Relaxed structures from a DFT study of interstitial Li at the prismatic stacking fault on (11-20) in GaN (P63mc)

They can include metastable forms and reference structures, such as a clean host or a free molecule. Learned potentials proposed many of the starting structures, and made any amorphous part.

A guest at one site (Ga120LiN120, charge +1), relaxed in r2SCAN:
241
Lattice="10.3685 0 0 0 11.0286 0 -2.5921 0 24.0629" pbc="T T T"
Ga 0.002 0.922 0.735
N 3.234 0.922 0.733
Ga 5.187 0.922 0.736
N 8.418 0.923 0.732
N 0.642 4.6 0.731
Ga 2.594 4.6 0.734
N 5.826 4.601 0.735
Ga 7.779 4.601 0.737
Ga 0.002 6.437 0.734
N 3.234 6.437 0.73
Ga 5.187 6.438 0.736
N 8.418 6.437 0.732
N 0.641 10.114 0.731
Ga 2.594 10.114 0.735
N 5.826 10.114 0.732
Ga 7.779 10.114 0.735
N 0.642 1.842 2.322
Ga 2.595 1.843 2.324
N 5.826 1.843 2.323
Ga 7.779 1.843 2.324
Ga 0.003 3.679 2.324
N 3.234 3.68 2.321
Ga 5.187 3.68 2.326
N 8.419 3.68 2.324
N 0.642 7.356 2.322
Ga 2.595 7.358 2.322
N 5.827 7.357 2.323
Ga 7.779 7.358 2.324
Ga 0.003 9.194 2.323
N 3.234 9.195 2.322
Ga 5.187 9.194 2.324
N 8.419 9.195 2.323
Ga 0.002 0.921 3.912
N 3.234 0.924 3.914
Ga 5.187 0.922 3.913
N 8.418 0.924 3.914
N 0.642 4.598 3.914
Ga 2.595 4.602 3.91
N 5.827 4.599 3.914
Ga 7.78 4.601 3.913
Ga 0.003 6.436 3.912
N 3.235 6.439 3.912
Ga 5.187 6.436 3.912
N 8.419 6.438 3.914
N 0.642 10.113 3.913
Ga 2.595 10.116 3.912
N 5.826 10.113 3.914
Ga 7.779 10.115 3.912
N 0.642 1.839 5.505
Ga 2.595 1.846 5.502
N 5.826 1.84 5.506
Ga 7.779 1.845 5.502
Ga 0.003 3.677 5.503
N 3.235 3.683 5.503
Ga 5.188 3.677 5.502
N 8.419 3.683 5.507
N 0.642 7.353 5.506
Ga 2.595 7.361 5.499
N 5.826 7.355 5.505
Ga 7.779 7.36 5.502
Ga 0.002 9.191 5.501
N 3.234 9.198 5.505
Ga 5.187 9.192 5.502
N 8.418 9.197 5.506
Ga -0.003 0.911 7.083
N 3.232 0.933 7.097
Ga 5.182 0.912 7.086
N 8.416 0.931 7.096
N 0.642 4.59 7.099
Ga 2.592 4.612 7.08
N 5.826 4.592 7.095
Ga 7.776 4.611 7.087
Ga -0.001 6.424 7.086
N 3.234 6.446 7.093
Ga 5.185 6.426 7.085
N 8.418 6.444 7.097
N 0.639 10.105 7.095
Ga 2.59 10.128 7.084
N 5.824 10.107 7.096
Ga 7.774 10.126 7.085
N 0.649 1.836 8.675
N 5.831 1.838 8.679
Ga 2.592 1.862 8.686
Ga 7.775 1.861 8.685
Ga 0.003 3.66 8.689
N 3.245 3.685 8.67
Ga 5.189 3.662 8.684
N 8.429 3.683 8.678
N 0.65 7.348 8.678
Ga 2.594 7.382 8.677
N 5.837 7.355 8.674
Ga 7.78 7.374 8.686
Ga 0 9.171 8.682
N 3.242 9.204 8.674
Ga 5.186 9.177 8.684
N 8.425 9.197 8.676
Ga -0.002 0.927 10.219
Ga 5.184 0.935 10.232
N 3.242 0.981 10.248
N 8.426 0.977 10.243
N 5.852 4.548 10.237
Ga 2.6 4.6 10.209
Ga 7.793 4.587 10.233
Ga 0.009 6.45 10.236
N 3.251 6.506 10.234
Ga 5.196 6.458 10.23
N 8.438 6.494 10.247
N 0.654 10.05 10.241
Ga 2.597 10.099 10.231
N 5.836 10.057 10.246
Ga 7.778 10.094 10.231
N 0.66 4.538 10.254
N 3.276 4.565 12.049
Ga 2.592 0.933 12.088
Ga 7.758 0.931 12.078
N 0.651 0.974 12.07
N 5.822 0.978 12.091
N 8.439 4.542 12.097
Ga 0.01 4.586 12.099
Ga 5.218 4.592 12.075
N 0.658 6.49 12.098
Ga 2.601 6.47 12.071
N 5.846 6.497 12.087
Ga 7.787 6.459 12.088
Ga -0.001 10.089 12.077
N 3.242 10.057 12.092
Ga 5.185 10.094 12.088
N 8.427 10.058 12.088
Ga -0.066 1.83 13.574
Ga 5.176 1.857 13.642
Ga 2.653 3.701 13.56
Ga 7.758 3.667 13.638
Ga -0.006 7.39 13.637
Ga 5.182 7.372 13.637
Ga 2.587 9.157 13.629
Ga 7.776 9.178 13.639
N 3.215 1.84 13.673
N 8.389 1.834 13.654
N 0.658 3.671 13.688
N 5.815 3.686 13.658
N 3.236 7.338 13.654
N 8.421 7.353 13.66
N 0.644 9.214 13.658
N 5.832 9.195 13.654
Ga 2.65 0.815 15.248
N 5.799 0.926 15.243
Ga 7.75 0.907 15.247
N 0.646 0.967 15.243
N 3.204 4.57 15.243
Ga 5.173 4.611 15.247
N 8.382 4.598 15.244
Ga -0.067 4.687 15.25
Ga 2.582 6.424 15.245
N 5.805 6.445 15.242
Ga 7.751 6.443 15.247
N 0.631 6.471 15.242
Ga -0.008 10.136 15.246
N 3.244 10.05 15.243
Ga 5.198 10.103 15.247
N 8.411 10.112 15.242
Li 1.377 2.764 15.252
N 3.204 1.845 16.821
Ga 5.175 1.842 16.841
N 8.379 1.836 16.839
N 0.648 3.668 16.806
N 5.801 3.685 16.838
Ga 7.754 3.681 16.843
N 3.224 7.339 16.836
Ga -0.009 7.375 16.842
Ga 5.18 7.356 16.842
N 8.41 7.355 16.832
N 0.634 9.212 16.832
N 5.822 9.193 16.838
Ga 7.774 9.194 16.841
Ga -0.067 1.807 16.905
Ga 2.658 3.725 16.925
Ga 2.586 9.173 16.851
N 0.629 0.915 18.449
Ga 2.584 0.919 18.437
N 5.804 0.924 18.429
Ga 7.753 0.914 18.447
N -1.954 4.595 18.422
Ga -0.002 4.598 18.427
N 0.635 6.436 18.421
N 5.826 6.444 18.43
Ga 7.778 6.44 18.433
Ga 2.587 6.454 18.448
N -1.961 10.113 18.43
Ga -0.01 10.104 18.444
N 3.223 10.112 18.425
Ga 5.177 10.11 18.435
N 3.247 4.622 18.477
Ga 5.204 4.61 18.453
N -1.959 1.84 20.02
Ga -0.008 1.841 20.043
N 3.225 1.842 20.018
Ga 5.179 1.843 20.031
N 0.636 3.679 20.012
N 5.827 3.678 20.027
Ga 7.779 3.679 20.029
N -1.953 7.355 20.019
Ga -0.002 7.352 20.029
N 3.231 7.363 20.026
Ga 5.185 7.36 20.03
N 0.637 9.189 20.022
Ga 2.59 9.198 20.032
N 5.82 9.197 20.02
Ga 7.773 9.192 20.029
Ga 2.588 3.677 20.053
N 0.639 0.921 21.617
Ga 2.591 0.922 21.622
N 5.821 0.924 21.612
Ga 7.773 0.921 21.621
N -1.952 4.599 21.611
Ga -0.001 4.601 21.618
N 3.233 4.602 21.623
Ga 5.187 4.601 21.624
N 0.641 6.435 21.611
Ga 2.593 6.439 21.623
N 5.824 6.438 21.612
Ga 7.777 6.437 21.618
N -1.954 10.113 21.611
Ga -0.002 10.111 21.62
N 3.231 10.116 21.613
Ga 5.184 10.115 21.619
N -1.952 1.842 23.203
Ga 0 1.842 23.212
N 3.232 1.843 23.204
Ga 5.185 1.843 23.21
N 0.64 3.679 23.201
Ga 2.593 3.68 23.216
N 5.826 3.68 23.206
Ga 7.778 3.68 23.209
N -1.951 7.356 23.202
Ga 0.001 7.356 23.208
N 3.233 7.358 23.205
Ga 5.186 7.358 23.209
N 0.64 9.193 23.203
Ga 2.593 9.195 23.21
N 5.825 9.195 23.203
Ga 7.777 9.193 23.208

A guest at one site (Ga120LiN120, charge +1), relaxed in r2SCAN:
241
Lattice="10.3685 0 0 0 11.0286 0 -2.5921 0 24.0629" pbc="T T T"
Ga 0 0.921 0.738
N 3.232 0.92 0.73
Ga 5.185 0.92 0.736
N 8.416 0.922 0.729
N 0.64 4.599 0.729
Ga 2.593 4.598 0.736
N 5.825 4.597 0.729
Ga 7.777 4.599 0.735
Ga 0.001 6.436 0.734
N 3.233 6.434 0.732
Ga 5.186 6.434 0.735
N 8.417 6.436 0.728
N 0.64 10.113 0.727
Ga 2.593 10.112 0.741
N 5.826 10.112 0.732
Ga 7.778 10.113 0.735
N 0.642 1.841 2.322
Ga 2.594 1.842 2.325
N 5.826 1.841 2.321
Ga 7.778 1.842 2.324
Ga 0.002 3.678 2.324
N 3.234 3.678 2.321
Ga 5.187 3.678 2.324
N 8.418 3.679 2.32
N 0.642 7.355 2.32
Ga 2.595 7.355 2.325
N 5.826 7.355 2.321
Ga 7.779 7.356 2.323
Ga 0.002 9.192 2.323
N 3.234 9.192 2.324
Ga 5.187 9.192 2.326
N 8.418 9.193 2.32
Ga 0.003 0.92 3.913
N 3.234 0.922 3.912
Ga 5.187 0.92 3.913
N 8.418 0.923 3.911
N 0.642 4.597 3.911
Ga 2.595 4.599 3.913
N 5.826 4.597 3.912
Ga 7.779 4.6 3.912
Ga 0.003 6.434 3.912
N 3.234 6.436 3.912
Ga 5.187 6.434 3.913
N 8.419 6.437 3.911
N 0.642 10.111 3.91
Ga 2.595 10.114 3.914
N 5.827 10.111 3.913
Ga 7.779 10.114 3.912
N 0.642 1.838 5.503
Ga 2.595 1.844 5.502
N 5.826 1.838 5.504
Ga 7.779 1.844 5.501
Ga 0.003 3.676 5.501
N 3.234 3.681 5.504
Ga 5.187 3.676 5.502
N 8.419 3.681 5.504
N 0.642 7.352 5.503
Ga 2.596 7.358 5.503
N 5.827 7.352 5.504
Ga 7.78 7.358 5.502
Ga 0.003 9.189 5.5
N 3.235 9.195 5.504
Ga 5.188 9.189 5.503
N 8.419 9.196 5.504
Ga -0.001 0.909 7.084
N 3.234 0.929 7.094
Ga 5.184 0.91 7.086
N 8.418 0.929 7.093
N 0.642 4.59 7.093
Ga 2.592 4.61 7.086
N 5.826 4.59 7.095
Ga 7.776 4.61 7.086
Ga 0 6.424 7.085
N 3.234 6.443 7.094
Ga 5.184 6.424 7.086
N 8.418 6.443 7.094
N 0.642 10.104 7.092
Ga 2.592 10.124 7.085
N 5.826 10.105 7.095
Ga 7.776 10.124 7.086
N 0.651 1.837 8.672
N 5.835 1.836 8.676
Ga 2.595 1.861 8.683
Ga 7.778 1.86 8.683
Ga 0.002 3.66 8.683
N 3.244 3.683 8.674
Ga 5.187 3.661 8.686
N 8.427 3.683 8.676
N 0.652 7.35 8.675
Ga 2.596 7.373 8.686
N 5.836 7.351 8.675
Ga 7.78 7.374 8.684
Ga 0.004 9.173 8.681
N 3.245 9.197 8.674
Ga 5.188 9.174 8.685
N 8.429 9.197 8.675
Ga 0.009 0.94 10.228
Ga 5.189 0.936 10.23
N 3.248 0.979 10.241
N 8.436 0.974 10.237
N 0.659 4.537 10.24
N 5.843 4.543 10.243
Ga 2.601 4.581 10.231
Ga 7.784 4.587 10.231
Ga 0.009 6.447 10.229
N 3.251 6.491 10.242
Ga 5.193 6.452 10.232
N 8.436 6.496 10.242
N 0.661 10.06 10.233
Ga 2.604 10.098 10.228
N 5.844 10.056 10.243
Ga 7.784 10.095 10.231
Ga 2.595 0.936 12.082
Ga 7.777 0.942 12.069
N 0.652 0.973 12.09
N 5.838 0.98 12.086
N 3.249 4.539 12.087
N 8.435 4.55 12.087
Ga 0.008 4.577 12.08
Ga 5.19 4.586 12.084
Ga 2.602 6.446 12.084
N 0.66 6.482 12.084
N 5.844 6.495 12.087
Ga 7.783 6.458 12.083
Ga 0.002 10.096 12.062
N 3.257 10.059 12.082
Ga 5.198 10.098 12.084
N 8.431 10.061 12.096
N 8.417 1.846 13.635
Ga -0.006 1.86 13.632
Ga 5.163 1.867 13.622
Ga 2.588 3.664 13.635
Ga 7.769 3.671 13.626
Ga -0.004 7.355 13.623
Ga 5.188 7.37 13.637
N 0.665 9.173 13.608
Ga 2.612 9.164 13.618
Ga 7.776 9.178 13.644
N 3.224 1.836 13.655
N 0.643 3.683 13.658
N 5.827 3.684 13.653
N 3.245 7.344 13.653
N 8.422 7.353 13.663
N 5.834 9.202 13.663
Ga 2.582 0.913 15.238
N 5.787 0.933 15.233
Ga 7.708 0.947 15.173
Ga -0.009 4.627 15.227
N 3.23 4.593 15.235
Ga 5.179 4.607 15.237
N 8.41 4.576 15.24
Ga 2.585 6.426 15.236
N 5.817 6.442 15.241
Ga 7.764 6.409 15.236
N 0.632 6.457 15.237
Ga 0.063 10.077 15.155
N 3.208 10.101 15.235
Ga 5.159 10.12 15.236
N 0.614 0.924 15.251
N 8.426 10.121 15.271
Li -1.218 -0.001 16.837
N 3.208 1.841 16.83
Ga 5.161 1.848 16.831
N 8.423 1.801 16.83
Ga 0.063 1.939 16.83
N 0.652 3.735 16.83
Ga 2.609 3.697 16.832
N 5.82 3.675 16.83
Ga 7.772 3.665 16.832
Ga 5.162 7.341 16.832
N 8.406 7.326 16.83
Ga -0.008 7.358 16.832
N 3.213 7.351 16.831
Ga 7.711 9.113 16.831
N 0.613 9.214 16.83
Ga 2.584 9.188 16.832
N 5.788 9.19 16.83
N 0.613 0.917 18.411
Ga 2.583 0.922 18.43
N 5.787 0.926 18.429
N -1.959 4.582 18.424
Ga -0.007 4.616 18.441
N 3.229 4.6 18.429
Ga 5.182 4.596 18.431
N 0.632 6.45 18.428
Ga 2.587 6.437 18.432
N 5.817 6.435 18.423
Ga 7.767 6.419 18.432
N -1.944 10.126 18.395
N 3.209 10.108 18.428
Ga 5.162 10.109 18.432
Ga 7.71 0.958 18.494
Ga 0.065 10.065 18.512
N -1.963 1.849 20.037
Ga -0.008 1.843 20.025
N 3.213 1.84 20.017
Ga 5.161 1.848 20.036
N 0.631 3.679 20.014
Ga 2.585 3.682 20.024
N 5.816 3.678 20.019
Ga 7.767 3.688 20.034
Ga -0.006 7.337 20.037
N 3.234 7.349 20.019
N -1.957 7.357 20.01
Ga 5.186 7.351 20.022
Ga 2.611 9.183 20.041
N 5.823 9.197 20.01
Ga 7.774 9.195 20.015
N 0.655 9.169 20.064
N 0.633 0.921 21.607
Ga 2.587 0.92 21.62
N 5.818 0.923 21.61
Ga 7.769 0.922 21.632
N -1.955 4.603 21.612
Ga -0.002 4.593 21.621
N 3.228 4.595 21.61
Ga 5.18 4.6 21.618
N 0.639 6.428 21.616
Ga 2.593 6.432 21.619
N 5.823 6.437 21.609
Ga 7.774 6.44 21.617
N -1.956 10.113 21.601
Ga -0.004 10.114 21.641
N 3.235 10.114 21.616
Ga 5.187 10.113 21.618
N -1.954 1.843 23.206
Ga -0.001 1.841 23.211
N 3.229 1.84 23.201
Ga 5.181 1.842 23.21
N 0.639 3.676 23.202
Ga 2.592 3.678 23.208
N 5.822 3.679 23.2
Ga 7.774 3.681 23.209
N -1.951 7.357 23.2
Ga 0.001 7.353 23.212
N 3.232 7.354 23.202
Ga 5.184 7.355 23.207
N 0.641 9.19 23.211
Ga 2.595 9.191 23.212
N 5.825 9.193 23.2
Ga 7.776 9.192 23.206

A guest at one site (Ga120LiN120, charge +1), relaxed in r2SCAN:
241
Lattice="10.3685 0 0 0 11.0286 0 -2.5921 0 24.0629" pbc="T T T"
Ga -0.003 0.916 0.722
N 3.231 0.915 0.726
Ga 5.183 0.917 0.722
N 8.413 0.918 0.731
N 0.641 4.594 0.732
Ga 2.592 4.595 0.726
N 5.825 4.596 0.721
Ga 7.779 4.595 0.72
Ga 0 6.431 0.726
N 3.233 6.43 0.732
Ga 5.185 6.434 0.721
N 8.416 6.432 0.731
N 0.638 10.108 0.732
Ga 2.59 10.106 0.723
N 5.823 10.111 0.73
Ga 7.776 10.109 0.725
N 0.634 1.834 2.323
Ga 2.584 1.836 2.3
N 5.817 1.837 2.325
Ga 7.771 1.838 2.313
Ga 0.003 3.673 2.314
N 3.228 3.674 2.331
Ga 5.18 3.672 2.29
N 8.419 3.673 2.317
N 0.639 7.35 2.324
Ga 2.59 7.347 2.315
N 5.823 7.358 2.317
Ga 7.777 7.354 2.314
Ga -0.004 9.187 2.315
N 3.229 9.184 2.321
Ga 5.182 9.193 2.312
N 8.412 9.192 2.323
Ga -0.024 0.909 3.896
N 3.221 0.909 3.894
Ga 5.176 0.914 3.906
N 8.396 0.919 3.915
N 0.638 4.589 3.922
Ga 2.59 4.593 3.916
N 5.84 4.617 3.866
Ga 7.796 4.605 3.891
Ga 0.002 6.435 3.911
N 3.227 6.431 3.923
Ga 5.179 6.448 3.896
N 8.418 6.438 3.913
N 0.632 10.107 3.914
Ga 2.583 10.099 3.899
N 5.815 10.107 3.918
Ga 7.77 10.105 3.909
Ga 2.525 1.801 5.438
Ga 5.25 3.72 5.418
N 0.603 1.831 5.504
N 5.796 1.839 5.522
Ga 7.767 1.837 5.503
Ga -0.023 3.676 5.5
N 3.241 3.662 5.538
N 8.392 3.68 5.505
N 5.816 7.334 5.507
N 0.633 7.35 5.512
Ga 2.583 7.37 5.501
Ga 7.772 7.351 5.501
Ga -0.002 9.189 5.503
N 3.226 9.207 5.511
Ga 5.178 9.167 5.492
N 8.414 9.188 5.505
Ga 5.242 0.809 7.096
Ga -0.026 0.902 7.096
N 8.392 0.921 7.1
N 3.238 0.962 7.1
Li 3.969 2.759 7.091
N 0.605 4.592 7.1
N 5.796 4.565 7.1
Ga 7.765 4.606 7.097
Ga 2.525 4.682 7.094
Ga -0.025 6.437 7.097
Ga 5.174 6.419 7.098
N 8.397 6.44 7.101
N 3.223 6.465 7.101
N 5.836 10.045 7.101
N 0.635 10.107 7.101
Ga 2.584 10.13 7.098
Ga 7.79 10.097 7.097
N 0.613 1.829 8.69
N 5.808 1.834 8.671
Ga 7.769 1.852 8.702
Ga -0.018 3.662 8.705
N 3.25 3.665 8.655
N 8.407 3.68 8.686
N 0.645 7.348 8.683
N 5.829 7.332 8.689
Ga 2.586 7.384 8.706
Ga 7.774 7.366 8.706
Ga -0.001 9.173 8.705
N 3.237 9.208 8.685
Ga 5.179 9.152 8.715
N 8.424 9.19 8.689
Ga 2.526 1.824 8.769
Ga 5.245 3.696 8.783
N 0.662 4.536 10.246
Ga 2.603 4.58 10.244
N 3.251 6.485 10.245
Ga -0.018 0.925 10.266
Ga 5.184 0.927 10.256
N 3.243 0.968 10.273
N 8.414 0.973 10.253
N 5.868 4.559 10.295
Ga 7.81 4.586 10.269
Ga 0.011 6.453 10.256
Ga 5.193 6.464 10.272
N 8.438 6.492 10.257
N 0.651 10.052 10.255
Ga 2.591 10.083 10.267
N 5.834 10.051 10.251
Ga 7.778 10.089 10.256
Ga 2.59 0.922 12.125
Ga 7.776 0.93 12.112
N 0.65 0.971 12.1
N 5.835 0.975 12.096
N 3.252 4.533 12.089
N 8.444 4.543 12.107
Ga 0.016 4.582 12.11
Ga 5.192 4.594 12.134
Ga 2.601 6.444 12.107
N 0.662 6.489 12.097
N 5.843 6.5 12.109
Ga 7.788 6.452 12.114
N 3.247 10.045 12.103
Ga 0.002 10.089 12.113
Ga 5.189 10.093 12.112
N 8.429 10.051 12.098
N 3.241 1.831 13.668
N 8.424 1.832 13.665
Ga -0.001 1.855 13.658
Ga 5.185 1.856 13.657
N 0.653 3.678 13.665
Ga 2.595 3.654 13.654
N 5.837 3.679 13.673
Ga 7.782 3.657 13.659
N 3.243 7.343 13.665
N 8.429 7.349 13.669
Ga 0.004 7.368 13.657
Ga 5.186 7.376 13.667
N 0.649 9.192 13.667
Ga 2.592 9.166 13.661
N 5.834 9.198 13.669
Ga 7.778 9.172 13.659
N 0.64 0.925 15.247
N 5.824 0.927 15.247
N 3.234 4.585 15.244
N 8.419 4.586 15.249
N 0.642 6.439 15.247
N 3.232 10.1 15.248
N 8.417 10.102 15.248
Ga 2.59 0.905 15.26
Ga 7.774 0.906 15.258
Ga 0 4.605 15.257
Ga 5.185 4.607 15.263
Ga 2.592 6.418 15.257
N 5.826 6.44 15.25
Ga 7.777 6.42 15.259
Ga -0.002 10.12 15.258
Ga 5.182 10.123 15.26
Ga 0.003 1.84 16.841
N 3.234 1.834 16.838
Ga 5.187 1.841 16.842
N 8.418 1.834 16.838
N 0.642 3.677 16.837
Ga 2.595 3.671 16.84
N 5.827 3.677 16.84
Ga 7.78 3.672 16.843
N 3.234 7.348 16.837
N 8.419 7.349 16.839
Ga 0.003 7.354 16.841
Ga 5.187 7.355 16.844
N 0.642 9.191 16.838
Ga 2.595 9.185 16.842
N 5.826 9.193 16.838
Ga 7.779 9.186 16.842
N 0.642 0.918 18.429
Ga 2.595 0.916 18.431
N 5.827 0.919 18.43
Ga 7.779 0.916 18.431
N -1.949 4.593 18.431
Ga 0.003 4.595 18.431
N 3.235 4.593 18.428
Ga 5.188 4.596 18.432
N 0.643 6.433 18.43
Ga 2.595 6.43 18.43
N 5.827 6.433 18.431
Ga 7.78 6.43 18.432
N -1.95 10.107 18.43
Ga 0.003 10.109 18.431
N 3.235 10.107 18.43
Ga 5.187 10.11 18.432
N -1.95 1.837 20.021
Ga 0.003 1.837 20.019
N 3.235 1.837 20.02
Ga 5.188 1.838 20.02
N 0.642 3.674 20.021
Ga 2.595 3.674 20.017
N 5.827 3.675 20.021
Ga 7.78 3.674 20.02
N -1.949 7.351 20.022
Ga 0.003 7.351 20.02
N 3.235 7.351 20.02
Ga 5.188 7.352 20.02
N 0.642 9.189 20.021
Ga 2.595 9.188 20.02
N 5.827 9.189 20.021
Ga 7.779 9.188 20.02
N 0.642 0.917 21.61
Ga 2.595 0.917 21.608
N 5.826 0.917 21.612
Ga 7.778 0.917 21.608
N -1.95 4.594 21.613
Ga 0.002 4.594 21.609
N 3.234 4.595 21.608
Ga 5.187 4.595 21.608
N 0.642 6.431 21.613
Ga 2.595 6.432 21.607
N 5.826 6.432 21.612
Ga 7.779 6.431 21.609
N -1.95 10.108 21.613
Ga 0.002 10.108 21.608
N 3.234 10.109 21.612
Ga 5.187 10.109 21.609
N -1.952 1.837 23.203
Ga 0 1.836 23.194
N 3.233 1.838 23.202
Ga 5.186 1.838 23.197
N 0.64 3.674 23.205
Ga 2.593 3.675 23.19
N 5.826 3.674 23.201
Ga 7.778 3.674 23.198
N -1.951 7.351 23.204
Ga 0.001 7.351 23.198
N 3.233 7.353 23.201
Ga 5.186 7.352 23.198
N 0.641 9.188 23.203
Ga 2.593 9.189 23.197
N 5.825 9.189 23.204
Ga 7.777 9.188 23.198

A guest at one site (Ga120LiN120, charge +1), relaxed in r2SCAN:
241
Lattice="10.3685 0 0 0 11.0286 0 -2.5921 0 24.0629" pbc="T T T"
Ga 0.001 0.917 0.72
N 3.232 0.917 0.725
Ga 5.185 0.918 0.718
N 8.417 0.918 0.725
N 0.64 4.594 0.725
Ga 2.592 4.594 0.717
N 5.824 4.596 0.725
Ga 7.777 4.595 0.719
Ga 0.002 6.431 0.721
N 3.232 6.431 0.728
Ga 5.185 6.432 0.713
N 8.418 6.432 0.723
N 0.641 10.108 0.726
Ga 2.593 10.108 0.72
N 5.825 10.11 0.722
Ga 7.778 10.11 0.719
N 0.638 1.836 2.317
Ga 2.59 1.835 2.308
N 5.823 1.84 2.315
Ga 7.776 1.839 2.309
Ga -0.003 3.673 2.308
N 3.231 3.673 2.313
Ga 5.183 3.675 2.307
N 8.413 3.676 2.317
N 0.641 7.351 2.319
Ga 2.592 7.353 2.312
N 5.825 7.354 2.307
Ga 7.779 7.353 2.306
Ga 0.001 9.188 2.311
N 3.233 9.188 2.318
Ga 5.186 9.192 2.305
N 8.416 9.19 2.316
Ga -0.004 0.914 3.899
N 3.229 0.914 3.906
Ga 5.182 0.922 3.896
N 8.413 0.922 3.907
N 0.634 4.591 3.909
Ga 2.585 4.594 3.887
N 5.817 4.595 3.911
Ga 7.771 4.597 3.898
Ga 0.003 6.43 3.901
N 3.229 6.432 3.918
Ga 5.18 6.429 3.877
N 8.419 6.432 3.902
N 0.639 10.106 3.909
Ga 2.59 10.104 3.9
N 5.824 10.115 3.901
Ga 7.778 10.113 3.898
N 0.632 1.834 5.5
Ga 2.583 1.83 5.484
N 5.816 1.837 5.503
Ga 7.77 1.837 5.493
Ga -0.022 3.665 5.483
N 3.221 3.669 5.485
Ga 5.176 3.672 5.494
N 8.397 3.679 5.502
N 0.64 7.344 5.51
Ga 2.592 7.35 5.507
N 5.84 7.373 5.456
Ga 7.797 7.364 5.478
Ga 0.003 9.189 5.496
N 3.228 9.188 5.509
Ga 5.18 9.205 5.48
N 8.419 9.198 5.499
Ga 2.524 4.571 7.024
Ga 5.245 6.468 7.002
Ga -0.005 0.907 7.082
N 3.226 0.938 7.092
Ga 5.176 0.893 7.071
N 8.414 0.924 7.088
N 0.603 4.582 7.09
N 5.796 4.593 7.108
Ga 7.763 4.603 7.084
Ga -0.023 6.425 7.084
N 3.243 6.422 7.128
N 8.395 6.442 7.09
N 0.633 10.101 7.095
Ga 2.58 10.132 7.081
N 5.818 10.093 7.086
Ga 7.771 10.119 7.081
N 0.646 1.837 8.675
N 5.846 1.779 8.679
Ga 7.793 1.834 8.69
Ga 2.589 1.86 8.685
Ga -0.027 3.649 8.688
Ga 5.248 3.566 8.7
N 3.25 3.712 8.683
N 8.398 3.677 8.678
Li 3.98 5.511 8.698
N 0.619 7.35 8.681
N 5.812 7.34 8.673
Ga 2.536 7.439 8.708
Ga 7.773 7.373 8.688
Ga -0.018 9.186 8.692
N 3.233 9.221 8.679
Ga 5.178 9.18 8.683
N 8.41 9.196 8.676
Ga 0.007 0.935 10.246
N 3.245 0.996 10.247
N 8.434 0.968 10.248
N 5.81 4.573 10.226
Ga 7.768 4.586 10.243
N 3.263 6.473 10.22
N 8.415 6.491 10.248
N 0.652 10.054 10.244
Ga 2.589 10.116 10.248
Ga 7.778 10.09 10.249
Ga 5.185 0.908 10.255
N 0.618 4.522 10.252
Ga 2.527 4.492 10.319
Ga -0.012 6.448 10.25
Ga 5.254 6.552 10.338
N 5.834 10.031 10.252
Ga 2.594 0.937 12.107
Ga 7.783 0.929 12.102
N 0.654 0.977 12.091
N 5.839 0.969 12.092
N 3.239 4.534 12.105
N 8.415 4.536 12.091
Ga -0.017 4.578 12.114
Ga 5.184 4.571 12.093
Ga 2.594 6.444 12.091
Ga 7.801 6.444 12.118
N 0.653 6.486 12.086
N 5.855 6.484 12.134
N 8.43 10.048 12.092
Ga 0.003 10.096 12.1
N 3.246 10.058 12.088
Ga 5.188 10.091 12.11
N 3.238 7.345 13.647
Ga 2.59 9.175 13.646
N 3.238 1.834 13.662
N 8.421 1.832 13.658
Ga -0.004 1.853 13.651
Ga 5.182 1.852 13.65
N 0.642 3.68 13.661
Ga 2.584 3.653 13.668
N 5.824 3.679 13.653
Ga 7.768 3.653 13.654
N 8.431 7.349 13.667
Ga 0.006 7.373 13.652
Ga 5.18 7.377 13.678
N 0.648 9.196 13.656
N 5.832 9.193 13.665
Ga 7.778 9.172 13.653
N 0.637 0.926 15.24
N 5.822 0.927 15.24
N 3.229 4.588 15.244
N 8.411 4.585 15.239
N 0.638 6.44 15.239
Ga 2.587 6.421 15.25
N 5.823 6.438 15.249
N 3.23 10.099 15.238
N 8.415 10.101 15.241
Ga 2.587 0.904 15.253
Ga 7.773 0.906 15.252
Ga -0.007 4.606 15.255
Ga 5.179 4.604 15.252
Ga 7.774 6.42 15.257
Ga -0.004 10.12 15.251
Ga 5.181 10.123 15.256
Ga 0 1.84 16.836
N 3.231 1.834 16.831
Ga 5.184 1.84 16.837
N 8.415 1.834 16.831
N 0.639 3.678 16.831
Ga 2.592 3.672 16.84
N 5.823 3.677 16.83
Ga 7.776 3.671 16.838
N 3.232 7.349 16.828
N 8.417 7.349 16.833
Ga 0.001 7.355 16.837
Ga 5.185 7.355 16.843
N 0.64 9.192 16.83
Ga 2.592 9.187 16.835
N 5.824 9.192 16.832
Ga 7.778 9.187 16.837
N 0.64 0.919 18.423
Ga 2.593 0.916 18.427
N 5.825 0.919 18.423
Ga 7.778 0.916 18.427
N -1.952 4.593 18.423
Ga 0.001 4.596 18.427
N 3.233 4.594 18.424
Ga 5.186 4.596 18.427
N 0.641 6.433 18.423
Ga 2.593 6.431 18.425
N 5.825 6.433 18.426
Ga 7.778 6.431 18.429
N -1.951 10.108 18.424
Ga 0.001 10.11 18.426
N 3.233 10.108 18.422
Ga 5.186 10.111 18.428
N -1.951 1.837 20.014
Ga 0.002 1.838 20.015
N 3.233 1.837 20.014
Ga 5.186 1.838 20.016
N 0.641 3.675 20.014
Ga 2.594 3.674 20.016
N 5.826 3.675 20.014
Ga 7.778 3.674 20.016
N -1.95 7.351 20.015
Ga 0.002 7.352 20.016
N 3.233 7.352 20.012
Ga 5.186 7.352 20.017
N 0.641 9.189 20.014
Ga 2.594 9.189 20.014
N 5.826 9.189 20.015
Ga 7.779 9.189 20.016
N 0.641 0.917 21.605
Ga 2.594 0.918 21.604
N 5.826 0.918 21.606
Ga 7.779 0.917 21.605
N -1.951 4.594 21.606
Ga 0.002 4.595 21.604
N 3.234 4.595 21.605
Ga 5.186 4.595 21.604
N 0.641 6.432 21.606
Ga 2.594 6.432 21.602
N 5.826 6.432 21.606
Ga 7.779 6.432 21.605
N -1.95 10.109 21.606
Ga 0.002 10.109 21.605
N 3.234 10.109 21.604
Ga 5.187 10.11 21.604
N -1.951 1.837 23.197
Ga 0.001 1.837 23.193
N 3.233 1.838 23.196
Ga 5.186 1.838 23.193
N 0.641 3.674 23.196
Ga 2.594 3.675 23.193
N 5.825 3.675 23.197
Ga 7.778 3.674 23.193
N -1.951 7.351 23.198
Ga 0.002 7.352 23.195
N 3.234 7.353 23.193
Ga 5.187 7.352 23.193
N 0.641 9.189 23.197
Ga 2.594 9.19 23.192
N 5.826 9.189 23.197
Ga 7.779 9.189 23.194
